Relaxed structures: amorphous H35B22N22C21 at 2.696 g/cm³

A learned potential made each cell by melting and quenching, and DFT then relaxed it at 0 K.

A cell of the glass, at a fixed density (B29C28H46N29), relaxed in r2SCAN+rVV10:
132
Lattice="8.7893 0 0 0 8.7893 0 0 0 8.7893" pbc="T T T"
H 3.127 4.356 0.004
C 7.249 4.88 0.134
C 4.708 5.645 0.066
N 1.721 6.301 0.105
C 1.899 7.722 0.053
N 8.29 1.566 0.234
H 4.971 7.607 0.159
C 0.792 0.903 0.283
N 5.384 0.731 0.409
N 0.581 8.251 0.363
C 8.523 4.23 0.494
N 4.876 3.297 0.64
B 5.744 4.662 0.689
N 3.065 8.331 0.72
B 5.637 2.07 0.813
H 4.084 5.949 0.915
B 2.823 1.165 1.162
H 7.955 1.776 1.174
N 7.114 7.673 1.194
N 1.417 1.325 1.463
B 5.959 8.679 1.521
H 4.345 3.34 1.551
B 1.655 5.921 1.567
B 8.544 7.684 1.565
H 6.79 6.848 1.67
B 3.604 7.514 1.788
N 6.521 2.288 1.895
B 8.215 4.922 1.913
H 1.505 3.824 2.047
N 2.144 4.609 2.059
N 0.189 6.298 2.082
C 6.466 4.934 2.229
N 4.928 7.682 2.156
H 8.663 8.645 2.346
H 4.497 0.901 2.524
C 6.525 0.978 2.525
C 3.589 1.444 2.462
H 8.483 2.685 2.463
N 2.573 6.757 2.469
B 0.785 0.901 2.742
B 6.501 3.451 2.723
H 7.475 0.692 2.908
H 4.374 4.932 2.908
N 3.848 2.741 3.039
H 2.989 3.276 3.039
H 8.649 4.429 3.003
H 2.024 7.58 2.978
H 2.925 0.956 3.157
C 0.045 2.149 3.331
B 2.459 5.44 3.313
C 6.411 6.027 3.264
C 5.533 7.143 3.284
H 5.961 1.193 3.391
H 0.931 2.764 3.523
B 0.124 5.753 3.528
N 1.352 8.687 3.669
N 3.919 5.172 3.791
H 3.449 8.644 3.883
H 5.51 0.273 4.07
N 6.722 3.163 4.126
H 0.583 8.16 4.054
H 7.797 8.141 4.198
H 4.603 1.369 4.264
N 1.338 5.6 4.325
C 7.532 6.053 4.279
C 7.765 2.169 4.382
C 4.296 2.388 4.379
H 4.043 4.356 4.377
B 4.653 6.306 4.431
H 3.291 7.13 4.355
H 1.772 0.264 4.514
C 5.335 8.102 4.466
H 7.179 4.071 4.698
C 3.783 8.057 4.708
H 2.453 1.729 4.968
H 0.654 3.918 4.954
C 7.695 7.367 4.967
H 1.406 2.505 5.087
B 5.561 2.878 5.08
B 7.278 1.178 5.356
C 3.274 2.281 5.416
H 2.883 4.383 5.402
N 7.356 5.102 5.39
N 0.805 3.128 5.592
B 6.249 7.586 5.584
B 1.28 6.218 5.732
C 5.271 6.302 5.821
C 0.133 7.334 5.898
N 6.027 1.704 5.966
B 8.41 2.381 5.984
H 8.178 5.255 5.973
H 3.414 6.224 6.034
C 3.009 3.579 6.11
H 3.642 1.59 6.16
C 6.107 5.199 6.226
B 3.087 8.243 6.212
C 0.593 8.721 6.236
H 5.324 1.003 6.311
N 5.471 3.873 6.336
C 8.293 0.837 6.394
N 2.591 6.712 6.392
C 1.817 0.376 6.564
H 6.272 8.214 6.603
B 1.569 3.696 6.739
H 8.455 7.072 6.845
B 6.322 2.776 7.03
C 4.126 3.837 7.032
H 7.85 4.14 6.969
N 1.107 5.104 7.004
B 5.094 7.412 6.974
N 7.755 3.153 7.105
N 4.218 8.591 7.086
H 7.65 0.572 7.211
H 6.446 5.42 7.205
B 2.403 5.782 7.595
B 1.802 1.421 7.821
H 2.011 8.005 7.819
N 1.26 2.85 7.929
H 7.297 8.105 7.889
C 3.679 4.948 7.989
H 6.005 2.403 8.072
B 3.984 2.945 8.303
B 0.411 5.462 8.338
C 5.405 6.87 8.345
H 0.026 8.019 8.312
B 4.135 0.407 8.412
B 8.6 2.938 8.394
N 7.76 5.991 8.383
N 3.204 1.68 8.511
B 6.911 7.197 8.546
H 7.528 1.032 8.605
H 1.739 3.223 8.745

A cell of the glass, at a fixed density (B29C27H46N29), relaxed in r2SCAN+rVV10:
131
Lattice="8.7572 0 0 0 8.7572 0 0 0 8.7572" pbc="T T T"
B 5.046 7.869 0.054
H 1.174 5.996 0.155
H 7.874 6.118 0.255
C 2.159 6.399 0.274
B 2.563 4.002 0.406
H 5.428 4.752 0.537
C 3.188 5.344 0.542
N 4.611 2.178 0.733
B 8.415 3.747 0.732
N 0.148 2.296 0.817
N 7.354 6.783 0.869
C 3.255 1.755 1.032
H 0.444 7.701 0.993
C 5.867 0.037 1.133
C 6.913 3.437 1.068
B 7.338 8.392 1.065
C 1.201 8.433 1.21
C 3.892 7.674 1.289
H 8.104 1.904 1.401
C 6.085 4.64 1.398
C 2.507 2.969 1.505
H 0.463 4.274 1.516
B 2.398 7.392 1.531
C 5.531 1.482 1.589
C 6.562 6.06 1.595
B 3.728 6.167 1.717
H 3.319 1.033 1.841
B 1.023 2.93 1.782
H 0.32 6.27 1.756
N 6.701 2.322 1.975
B 5.083 8.022 2.235
H 4.481 3.625 2.255
H 3.013 3.326 2.382
N 7.987 8.72 2.358
B 0.573 0.226 2.494
H 5.007 1.417 2.549
C 5.189 4.37 2.568
C 5.802 6.659 2.622
H 0.971 5.054 2.704
C 0.767 6.104 2.714
C 4.667 5.715 2.913
C 2.006 6.845 2.884
H 6.652 2.566 2.955
H 7.327 0.182 3.066
H 2.99 1.7 3.215
N 0.534 3.072 3.224
H 2.463 4.883 3.175
H 7.196 4.881 3.229
H 8.555 3.779 3.283
H 5.735 3.936 3.384
H 6.447 6.953 3.431
H 0.061 2.206 3.458
N 4.728 8.433 3.64
C 1.159 0.614 3.864
H 4.342 5.8 3.931
B 8.561 6.259 3.88
C 2.478 1.333 4.086
N 2.462 4.545 4.123
N 7.609 5.227 4.076
H 6.968 0.962 4.217
H 3.364 4.087 4.212
C 2.46 7.111 4.207
H 0.373 1.115 4.436
B 1.45 3.45 4.442
B 3.721 7.896 4.396
H 3.174 0.627 4.491
H 7.208 8.019 4.536
H 4.77 1.364 4.747
B 1.213 8.074 4.775
B 5.315 0.022 4.886
C 6.803 0.174 4.947
N 0.061 7.187 4.888
H 7.956 3.593 4.98
C 2.304 2.345 5.149
B 2.519 5.794 5.119
H 5.956 6.465 5.138
N 7.453 2.731 5.177
H 0.61 3.783 5.208
B 6.676 5.471 5.198
C 6.151 3.048 5.343
N 5.777 4.295 5.415
B 4.937 2.12 5.67
N 3.627 2.981 5.702
H 0.924 4.755 5.738
N 3.8 5.687 5.898
N 4.332 8.171 5.922
N 7.594 0.5 6.07
B 8.144 1.75 6.079
B 4.413 4.353 6.059
N 1.366 5.606 6.135
H 2.677 8.517 6.07
B 0.135 6.501 6.16
N 1.685 8.706 6.188
B 1.742 1.509 6.406
N 7.589 5.768 6.409
B 4.617 6.752 6.413
H 7.942 3.801 6.693
H 7.052 6.51 6.871
H 6.2 1.107 6.958
N 5.264 1.497 7.037
N 0.43 1.99 7.029
H 1.778 5.117 6.971
H 2.861 6.715 7.146
B 4.203 0.47 7.162
B 3.254 3.048 7.205
C 7.615 4.634 7.275
H 6.683 7.77 7.279
B 7.678 8.397 7.274
N 2.988 1.524 7.358
N 0.167 7.446 7.356
C 1.398 8.143 7.512
H 1.285 3.141 7.65
N 4.518 3.898 7.576
H 6.603 4.486 7.586
N 2.112 3.745 7.816
H 7.326 2.798 7.891
C 5.163 6.509 7.879
N 2.511 7.287 7.916
H 0.671 4.701 8.021
H 6.163 6.147 7.958
B 5.229 2.596 8.203
H 0.044 6.894 8.189
B 4.33 5.215 8.274
B 0.247 1.332 8.421
N 8.49 4.746 8.386
N 7.779 0.432 8.527
H 7.018 1.118 8.545
N 6.604 2.785 8.577
B 3.523 8.348 8.596
C 1.4 0.371 8.686
C 2.736 0.941 8.671

A cell of the glass, at a fixed density (B29C28H46N29), relaxed in r2SCAN+rVV10:
132
Lattice="8.7893 0 0 0 8.7893 0 0 0 8.7893" pbc="T T T"
C 0.448 8.715 0.028
H 3.955 8.264 0.123
N 5.278 4.259 0.241
C 6.546 6.654 0.204
B 1.711 7.837 0.235
H 5.846 3.418 0.273
H 5.956 5.032 0.352
N 1.018 4.836 0.561
C 7.909 6.428 0.846
C 6.686 0.781 1.036
N 3.511 2.935 0.955
C 7.856 2.93 0.976
H 0.202 4.525 1.089
H 6.943 8.516 1.083
B 0.43 0.703 1.33
B 4.237 4.162 1.353
B 5.689 6.762 1.414
C 7.91 1.579 1.494
H 8.176 7.282 1.468
H 4.878 1.746 1.617
B 2.363 2.585 1.646
N 2.281 7.6 1.586
H 2.622 8.577 1.647
N 3.323 5.331 1.716
C 7.355 5.345 1.722
B 3.438 6.729 1.66
N 1.839 1.32 1.782
N 4.584 7.546 1.783
C 7.637 3.954 1.902
B 1.887 5.014 1.884
C 5.616 1.066 2.045
H 0.668 3.389 2.096
H 0.301 6.108 2.243
H 5.893 3.229 2.282
N 1.617 3.608 2.447
B 4.685 8.757 2.477
H 7.759 1.676 2.557
N 5.078 3.754 2.591
C 6.241 5.896 2.552
N 0.488 8.645 2.709
N 1.129 6.021 2.82
H 5.993 1.549 2.946
B 1.593 7.516 2.859
B 1.145 1.122 2.975
H 6.532 7.897 3.147
H 4.567 3.14 3.221
H 8.3 7.123 3.152
H 8.417 8.608 3.219
H 3.422 1.244 3.427
C 5.561 4.873 3.368
B 7.694 3.715 3.514
H 3.698 6.292 3.501
N 3.829 0.335 3.627
C 6.502 6.901 3.629
H 7.609 2.53 3.778
H 4.674 5.25 3.798
H 7.139 0.467 3.923
C 1.389 3.367 3.876
N 0.922 1.998 4.026
H 3.502 2.762 4.041
B 2.763 8.014 3.998
B 0.445 5.686 4.143
C 7.938 6.748 4.068
N 0.223 4.193 4.184
N 3.735 6.865 4.34
C 6.524 4.31 4.362
H 6.054 3.358 4.569
B 2.752 3.458 4.634
B 5.331 7.106 4.699
H 1.411 0.531 4.769
C 7.688 0.419 4.867
B 8.583 1.676 4.94
B 4.598 0.695 5.046
H 8.761 3.969 5.142
C 8.19 7.774 5.101
N 1.855 8.489 5.129
N 5.541 1.845 5.326
N 3.383 4.625 5.339
H 4.4 4.516 5.398
N 1.415 6.088 5.381
B 3.012 6.061 5.391
H 2.625 2.646 5.589
H 5.498 6.198 5.555
B 0.815 7.521 5.633
N 5.438 8.323 5.595
C 6.819 4.72 5.822
B 6.508 0.749 5.867
N 3.533 1.006 5.891
H 7.569 7.416 5.925
H 7.607 4.009 6.041
N 8.519 2.403 6.134
C 2.534 0.151 6.256
B 5.2 2.836 6.295
H 0.492 3.042 6.321
B 2.829 3.699 6.424
B 0.96 5.288 6.55
B 5.218 7.18 6.516
N 5.73 4.105 6.577
H 1.799 2.031 6.692
N 3.766 6.705 6.689
H 0.086 0.174 6.827
H 3.956 1.251 6.76
B 7.355 5.925 6.765
H 0.687 7.61 6.777
N 1.59 4.144 7.036
H 1.986 7.246 7.149
C 2.899 7.787 7.09
C 1.818 1.101 7.202
N 6.941 1.056 7.3
N 3.927 3.139 7.279
N 8.641 5.749 7.303
C 8.161 1.854 7.43
C 6.414 6.923 7.547
H 6.997 7.859 7.456
C 0.448 0.79 7.628
B 4.726 4.446 7.65
C 3.854 5.774 7.807
H 7.506 3.855 7.902
N 2.825 1.088 8.229
H 2.865 5.526 8.159
H 5.334 0.273 8.271
C 8.146 3.1 8.339
C 6.094 1.038 8.432
B 0.967 3.659 8.355
C 3.037 8.451 8.397
H 5.515 1.973 8.533
B 3.486 2.314 8.456
H 4.325 6.35 8.586
H 1.437 6.684 8.571
B 0.3 5.999 8.682
H 8.319 8.165 8.737
H 1.488 2.698 8.788

A cell of the glass, at a fixed density (B29C28H46N29), relaxed in r2SCAN+rVV10:
132
Lattice="8.7893 0 0 0 8.7893 0 0 0 8.7893" pbc="T T T"
N 1.85 3.233 0.056
H 6.382 1.49 0.217
B 8.686 0.981 0.312
H 7.203 4.092 0.311
B 2.78 4.489 0.27
H 0.192 4.633 0.333
C 5.151 3.105 0.445
N 4.869 5.987 0.452
B 6.201 6.115 0.588
H 5.444 0.254 0.723
B 2.386 1.953 0.671
N 8.353 2.477 0.659
H 1.676 8.689 0.732
B 4.058 0.135 0.774
N 1.305 0.85 0.848
B 0.612 3.615 0.8
H 2.12 7.286 0.932
H 5.651 3.84 1.045
H 0.058 6.019 1.01
H 4.683 2.452 1.135
N 7.868 8.766 1.118
H 4.331 5.616 1.233
B 6.515 0.331 1.542
N 2.494 5.143 1.561
B 1.903 6.548 1.829
H 5.434 7.429 1.845
H 0.772 3.732 1.944
N 6.726 5.888 1.904
N 0.368 6.499 1.853
H 6.302 1.411 1.988
C 8.358 7.78 2.033
B 8.029 2.528 2.1
N 2.505 2.132 2.244
H 4.245 6.672 2.227
N 3.839 0.083 2.277
B 1.271 1.252 2.329
H 4.671 4.055 2.349
B 7.489 4.826 2.386
N 6.05 7.995 2.439
N 7.062 3.464 2.536
H 4.751 2.317 2.623
C 7.151 7.095 2.618
B 3.645 7.446 2.842
H 0.124 8.269 2.831
H 1.721 0.192 2.91
C 2.35 4.567 2.865
N 0.092 1.764 2.955
C 4.391 3.253 3.018
C 8.676 5.582 3.047
B 2.869 0.896 3.055
C 2.899 3.227 3.088
H 5.16 5.791 3.213
N 2.347 7.063 3.164
B 4.976 8.582 3.276
H 7.142 0.685 3.454
H 3.043 5.139 3.486
C 0.983 4.747 3.656
H 0.543 3.755 3.782
C 6.638 3.406 3.944
C 7.729 6.552 3.88
H 4.394 7.566 3.883
H 2.585 2.96 4.09
N 5.23 5.857 4.219
N 5.352 0.709 4.295
B 8.699 1.994 4.335
C 5.146 3.426 4.255
C 6.754 0.91 4.431
H 7.08 4.308 4.4
H 1.257 8.556 4.433
B 2.011 6.674 4.532
N 2.958 0.927 4.559
C 7.251 2.337 4.731
B 6.54 5.944 4.679
B 8.334 7.675 4.766
H 4.921 2.607 4.912
B 4.76 4.71 4.929
C 1.481 5.279 4.942
N 0.971 7.732 4.942
B 4.236 0.746 5.181
H 2.341 4.683 5.196
N 0.655 1.516 5.437
C 7.485 8.778 5.437
H 5.691 7.769 5.483
B 1.969 1.071 5.621
H 2.512 3.138 5.638
H 8.365 5.457 5.702
H 3.692 7.651 5.682
H 0.501 3.421 5.768
N 2.973 6.937 5.77
C 0.568 5.353 6.138
C 6.707 5.655 6.149
B 6.949 2.761 6.207
N 4.155 4.706 6.162
C 6.407 8.093 6.229
B 8.387 0.945 6.309
B 1.694 7.619 6.309
N 4.319 0.369 6.525
N 2.704 2.837 6.585
C 0.439 3.946 6.719
C 6.73 4.293 6.703
B 3.524 5.89 6.689
H 4.946 2.369 6.758
H 8.532 7.152 6.823
N 2.033 0.202 6.857
C 6.705 6.766 6.916
C 5.654 0.385 7.015
B 3.895 3.553 6.98
C 0.678 6.632 6.978
C 5.954 1.913 7.067
C 7.903 3.547 7.219
H 4.575 6.588 7.181
H 1.225 0.424 7.44
B 1.637 3.302 7.405
H 6.011 4.324 7.493
B 3.322 0.222 7.594
N 8.39 0.639 7.686
H 7.745 8.664 7.777
H 5.648 0.017 8.026
N 2.78 5.634 8.015
H 0.619 6.484 8.049
H 1.957 6.196 8.11
H 4.186 1.899 8.349
H 7.809 5.702 8.266
B 3.956 6.616 8.318
C 7.132 6.559 8.297
N 4.178 3.824 8.439
H 4.708 4.709 8.376
C 6.197 2.382 8.457
C 7.447 3.172 8.577
N 3.638 7.962 8.588
N 3.498 1.301 8.731
H 7.72 7.369 8.696

A cell of the glass, at a fixed density (B29C27H46N29), relaxed in r2SCAN+rVV10:
131
Lattice="8.7572 0 0 0 8.7572 0 0 0 8.7572" pbc="T T T"
C 7.765 7.614 0.126
H 7.993 5.41 0.198
H 8.723 1.628 0.276
H 3.363 4.027 0.318
B 6.071 7.764 0.302
C 1.226 6.161 0.371
B 1.868 0.58 0.475
C 7.831 1.113 0.536
C 6.02 2.725 0.468
H 8.749 3.74 0.457
N 4.139 4.648 0.531
C 8.439 6.329 0.543
N 1.852 2.003 0.569
H 3.703 7.857 0.649
H 6.614 5.281 0.666
H 4.267 1.424 0.755
H 1.481 5.218 0.861
C 8.234 8.579 1.223
B 5.325 3.888 1.298
C 6.967 1.965 1.35
C 1.728 7.157 1.376
C 3.193 7.244 1.377
C 1.016 8.485 1.422
B 3.823 5.795 1.5
N 6.215 5.088 1.557
H 6.33 1.261 1.844
N 5.844 7.624 1.818
B 1.731 2.516 1.946
H 1.681 3.795 1.909
B 5.318 6.203 2.014
N 8.077 6.394 2.014
N 8.252 4.028 2.088
B 7.919 2.669 2.272
H 1.606 6.651 2.33
H 1.217 0.181 2.378
H 2.922 0.986 2.364
B 7.277 7.721 2.362
B 7.381 5.126 2.465
H 0.191 6.423 2.512
C 2.973 2.041 2.597
C 3.521 7.79 2.749
N 5.077 3.47 2.807
N 3.263 5.199 2.793
C 4.905 8.372 2.809
N 5.189 0.971 2.929
N 0.469 2.219 2.884
B 0.687 3.781 2.861
H 2.327 4.871 2.894
B 4.384 2.152 2.967
H 2.795 8.489 3.114
H 6.022 3.313 3.15
H 6.011 1.061 3.507
N 5.077 6.016 3.475
H 0.862 8.037 3.459
B 4.469 4.638 3.578
B 3.518 6.46 3.605
H 5.24 7.997 3.743
H 1.469 0.638 3.8
H 7.286 2.683 3.893
N 0.907 4.72 3.904
H 0.923 6.509 3.871
H 8.691 5.111 4.045
N 7.129 5.261 4.014
N 7.023 7.556 3.978
B 0.566 1.463 4.139
C 3.164 2.22 4.112
H 8.032 7.278 4.224
N 0.782 7.436 4.257
H 6.791 4.387 4.388
C 6.112 6.328 4.361
B 2.144 1.269 4.675
H 4.818 0.45 4.92
N 8.121 0.898 4.896
H 5.287 2.406 4.85
N 2.775 6.287 4.927
B 3.258 3.382 4.98
B 7.38 2.245 5.066
N 4.272 4.405 5.1
B 1.615 5.011 5.14
B 6.966 8.586 5.107
H 8.419 3.938 5.208
B 1.85 7.441 5.32
H 3.519 8.734 5.49
N 2.503 0.097 5.555
C 5.633 0.568 5.628
C 5.948 2.044 5.628
N 5.343 6.548 5.566
B 1.06 2.554 5.748
H 8.558 0.775 5.814
N 8.392 3.119 5.802
N 2.097 3.698 5.806
B 3.926 5.899 5.774
H 6.401 4.649 5.901
B 5.362 4.173 6.085
H 7.94 7.007 6.057
C 0.607 5.643 6.219
N 7.314 7.717 6.398
C 1.152 6.875 6.593
B 5.846 7.261 6.727
C 5.556 2.878 6.82
H 2.411 3.915 6.752
N 8.257 5.204 6.792
B 2.153 0.63 6.884
H 3.857 1.628 6.877
N 1.3 1.738 6.943
C 5.211 8.649 6.922
H 4.157 8.501 7.018
B 8.012 3.72 7.192
H 5.004 4.741 7.203
H 7.295 1.585 7.266
N 3.355 5.919 7.271
H 0.562 7.434 7.256
H 0.121 0.002 7.365
H 7.841 5.912 7.366
C 4.374 2.312 7.54
C 7.894 8.37 7.575
B 2.054 6.235 7.699
H 3.64 3.063 7.809
C 6.577 3.346 7.875
C 7.157 0.804 7.987
H 6.305 4.385 8.026
N 2.429 0.008 8.067
B 4.497 5.489 8.058
H 6.43 5.921 8.14
N 5.637 6.542 8.118
H 2.897 7.881 8.059
C 5.738 0.401 8.237
B 1.22 2.414 8.175
N 0.396 3.613 8.244
H 1.012 4.417 8.152
C 4.991 1.655 8.74

A cell of the glass, at a fixed density (B29C28H46N29), relaxed in r2SCAN+rVV10:
132
Lattice="8.7893 0 0 0 8.7893 0 0 0 8.7893" pbc="T T T"
H 7.247 1.027 0.052
N 4.492 2.123 0.14
H 7.953 3.261 0.078
B 2.223 4.101 0.12
H 3.072 5.997 0.123
N 3.532 8.536 0.104
C 8.119 4.316 0.229
H 2.02 2.691 0.25
H 5.948 3.834 0.329
N 2.241 6.541 0.281
C 1.889 1.634 0.367
N 5.996 8.237 0.427
N 0.824 4.469 0.631
B 1.046 5.971 0.624
C 0.177 8.268 0.621
B 3.378 1.149 0.671
C 8.624 6.871 0.737
C 5.191 5.745 0.877
H 3.712 7.946 0.911
H 6.008 0.226 1.066
H 4.024 4.295 1.055
C 5.934 4.485 1.199
B 6.049 7.013 1.269
C 3.053 4.032 1.363
C 1.031 1.453 1.46
C 7.392 4.803 1.486
H 4.297 5.836 1.45
C 0.04 0.506 1.556
B 4.967 2.242 1.578
C 7.52 6.349 1.601
H 6.178 1.691 1.7
H 3.126 3.007 1.663
H 7.735 2.831 1.781
H 2.641 6.571 1.948
N 3.874 1.45 2.051
B 0.753 3.805 2.053
N 5.422 3.552 2.272
C 8.02 3.734 2.342
H 4.377 7.231 2.541
C 1.166 2.318 2.564
H 6.322 3.263 2.649
C 5.408 7.515 2.622
B 2.718 4.679 2.698
H 1.212 7.596 2.717
C 8.079 0.708 2.829
N 2.873 6.074 2.805
B 6.516 1.078 2.873
H 1.288 4.526 2.93
H 2.169 2.274 2.952
H 3.278 8.641 3.047
B 7.612 6.744 3.109
C 5.381 0.071 3.184
C 3.992 0.654 3.161
C 0.062 1.942 3.508
H 4.34 5.948 3.538
B 4.877 4.106 3.582
C 6.12 6.681 3.599
H 0.673 6.176 3.728
N 1.569 7.73 3.653
C 8.096 8.253 3.694
C 8.118 3.274 3.775
N 5.241 5.558 3.793
N 3.356 4.026 3.909
N 8.517 5.823 3.885
H 3.293 2.961 4.047
B 2.629 6.818 4.005
N 6.391 1.683 4.225
H 2.553 1.123 4.444
N 3.529 1.408 4.4
H 0.516 1.62 4.42
B 8.676 4.48 4.438
H 4.604 7.521 4.362
C 0.557 8.165 4.513
H 7.341 8.383 4.475
B 5.893 0.452 4.585
H 6.104 7.147 4.581
B 6.901 2.946 4.704
N 5.573 3.688 4.829
H 2.24 5.78 4.837
N 3.731 7.394 4.843
H 0.893 0.3 4.941
H 1.603 2.706 4.971
H 3.436 8.333 5.047
B 3.072 4.695 5.246
B 5.525 5.189 5.226
B 8.119 6.119 5.335
H 8.486 1.146 5.491
B 4.1 1.173 5.748
N 0.285 7.328 5.706
H 5.804 8.707 5.658
N 6.776 5.616 5.771
N 0.011 4.838 5.85
H 7.132 0.436 5.962
C 1.487 2.79 6.042
N 4.2 5.316 6.019
H 1.937 0.677 6.105
B 5.627 2.993 6.062
H 0.427 2.889 6.209
H 3.85 0.202 6.315
N 8.039 0.791 6.323
N 7.094 3.099 6.311
B 1.489 6.638 6.301
B 3.9 6.892 6.332
C 2.151 4.099 6.391
N 4.873 2.004 6.579
B 7.477 4.584 6.588
C 1.151 5.16 6.587
C 1.94 1.557 6.736
H 6.781 7.336 6.722
N 2.577 7.317 6.807
B 8.629 8.247 6.936
H 2.952 1.71 7.076
B 7.491 1.93 7.095
N 4.982 7.381 7.141
B 4.207 4.561 7.269
H 5.574 6.62 7.413
N 7.498 7.505 7.414
N 2.905 4.103 7.635
H 0.832 5.158 7.606
H 5.248 4.243 7.717
B 5.32 1.382 7.888
C 1.183 1.217 7.969
H 0.26 1.838 7.978
N 7.618 5.065 7.968
B 4.937 8.51 8.127
C 0.866 8.567 8.142
B 7.846 6.435 8.216
B 2.329 7.779 8.203
N 6.81 1.724 8.265
H 4.128 2.956 8.507
H 4.878 5.726 8.621
H 6.813 8.26 8.581
